Relaxed surfaces of PdS2 (P-3m1)

Miller indices refer to the conventional cell with roughly a = 3.5 Å, c = 4.9 Å. A slab's termination, or an adsorbate's site, needn't be the most stable one. Unless it was free, the lattice is the bulk crystal's, which may come from another functional.

A (0001) slab (3 Pd and 6 S atoms), relaxed in r2SCAN:
9
Lattice="3.5292 0 0 -1.7646 3.0564 0 0 0 27.7812" pbc="T T F"
S 1.765 1.019 7.13
Pd 0 0 8.381
S 0 2.038 9.624
S 1.765 1.019 12.643
Pd 0 0 13.891
S 0 2.038 15.138
S 1.765 1.019 18.157
Pd 0 0 19.4
S 0 2.038 20.651
